Relaxed surfaces of PtHg2 (P4/mmm)

Miller indices refer to the conventional cell with roughly a = 4.7 Å, c = 2.9 Å. A slab's termination, or an adsorbate's site, needn't be the most stable one. Unless it was free, the lattice is the bulk crystal's, which may come from another functional.

A (100) slab (12 Hg and 6 Pt atoms), relaxed in PBEsol:
18
Lattice="2.9275 0 0 0 9.4494 0 0 0 28.394" pbc="T T F"
Hg 1.464 0 6.932
Pt 0 0 9.375
Hg 1.464 2.415 9.364
Hg 1.464 7.035 9.364
Pt 0 4.725 9.664
Hg 1.464 0 11.721
Hg 1.464 4.725 11.956
Pt 0 0 14.073
Hg 1.464 2.362 14.197
Hg 1.464 7.087 14.197
Pt 0 4.725 14.321
Hg 1.464 0 16.438
Hg 1.464 4.725 16.673
Pt 0 0 18.73
Hg 1.464 2.31 19.03
Pt 0 4.725 19.019
Hg 1.464 7.139 19.03
Hg 1.464 4.725 21.462

A (100) slab (6 Hg and 3 Pt atoms), relaxed in PBEsol with the first 3 atoms held:
9
Lattice="2.9275 0 0 0 4.7247 0 0 0 26.0317" pbc="T T F"
Hg 1.464 0 11.835
Pt 0 0 14.197
Hg 1.464 2.362 14.197
Hg 1.464 0 6.994
Pt 0 0 9.484
Hg 1.464 2.362 9.451
Hg 1.464 0 16.557
Pt 0 0 18.848
Hg 1.464 2.362 19.089

A (111) slab (14 Hg and 7 Pt atoms), relaxed in PBEsol:
21
Lattice="5.5581 0 0 1.5419 5.34 0 0 0 27.4306" pbc="T T F"
Hg 4.937 1.455 6.996
Hg 2.768 4.34 6.996
Pt 5.572 4.191 7.295
Hg 3.233 0.426 9.322
Hg 1.306 2.988 9.322
Pt 4.063 3.056 9.267
Pt 2.493 1.875 11.532
Hg 5.26 1.875 11.51
Hg 3.26 4.534 11.51
Pt 0.932 0.701 13.715
Hg 3.711 0.701 13.715
Hg 1.703 3.371 13.715
Hg 5.704 2.209 15.921
Hg 3.705 4.868 15.921
Pt 6.471 4.867 15.899
Hg 4.19 0.976 18.109
Hg 2.1 3.755 18.109
Pt 4.902 3.686 18.163
Pt 3.393 2.552 20.136
Hg 6.197 2.403 20.435
Hg 4.028 5.287 20.435

A (211) slab (18 Hg and 9 Pt atoms), relaxed in PBEsol with the first 12 atoms held:
27
Lattice="5.5581 0 0 2.4743 6.8624 0 0 0 28.7829" pbc="T T F"
Pt 2.474 0.357 11.393
Hg 5.253 0.357 11.393
Hg 5.72 4.69 12.25
Pt 0.932 2.161 13.107
Hg 3.711 2.161 13.107
Hg 4.178 6.495 13.963
Hg 2.17 3.966 14.82
Pt 4.949 3.966 14.82
Hg 5.72 1.437 15.676
Pt 3.407 5.771 16.533
Hg 6.186 5.771 16.533
Hg 4.178 3.242 17.39
Hg 2.285 3.489 5.555
Hg 5.307 3.49 8.042
Pt 2.543 3.601 8.209
Hg 3.473 1.08 8.638
Hg 3.746 5.655 9.468
Pt 6.519 5.459 9.672
Hg 1.743 2.895 10.608
Hg 2.126 0.731 18.244
Pt 4.893 0.73 18.252
Hg 2.607 5.065 19.029
Pt 3.319 2.488 19.98
Hg 6.091 2.251 20.201
Hg 6.363 6.855 21.009
Pt 1.717 4.336 21.372
Hg 4.522 4.473 21.584

A (101) slab (24 Hg and 12 Pt atoms), relaxed in PBEsol:
36
Lattice="5.5581 0 0 0 9.4494 0 0 0 29.1509" pbc="T T F"
Hg 1.535 0 6.953
Pt 4.301 0 7.414
Hg 4.771 2.545 8.194
Hg 4.771 6.904 8.194
Hg 2.741 4.725 9.356
Hg 2.829 0 9.641
Pt 5.515 4.725 9.634
Pt 0.08 0 9.655
Hg 0.786 2.363 10.808
Hg 0.786 7.086 10.808
Pt 1.475 4.725 12.048
Pt 1.573 0 12.098
Hg 4.359 0 12.123
Hg 4.232 4.725 12.051
Hg 2.302 2.371 13.331
Hg 2.302 7.078 13.331
Hg 0.264 4.725 14.548
Hg 0.345 0 14.603
Pt 3.115 0 14.593
Pt 3.053 4.725 14.558
Hg 3.866 2.353 15.82
Hg 3.866 7.096 15.82
Hg 1.809 4.725 17.028
Hg 1.935 0 17.1
Pt 4.693 0 17.103
Pt 4.595 4.725 17.053
Hg 5.382 2.362 18.343
Hg 5.382 7.088 18.343
Pt 0.652 0 19.517
Pt 0.53 4.725 19.496
Hg 3.338 4.725 19.51
Hg 3.426 0 19.795
Hg 1.397 2.18 20.957
Hg 1.397 7.27 20.957
Pt 1.867 4.725 21.737
Hg 4.633 4.725 22.198
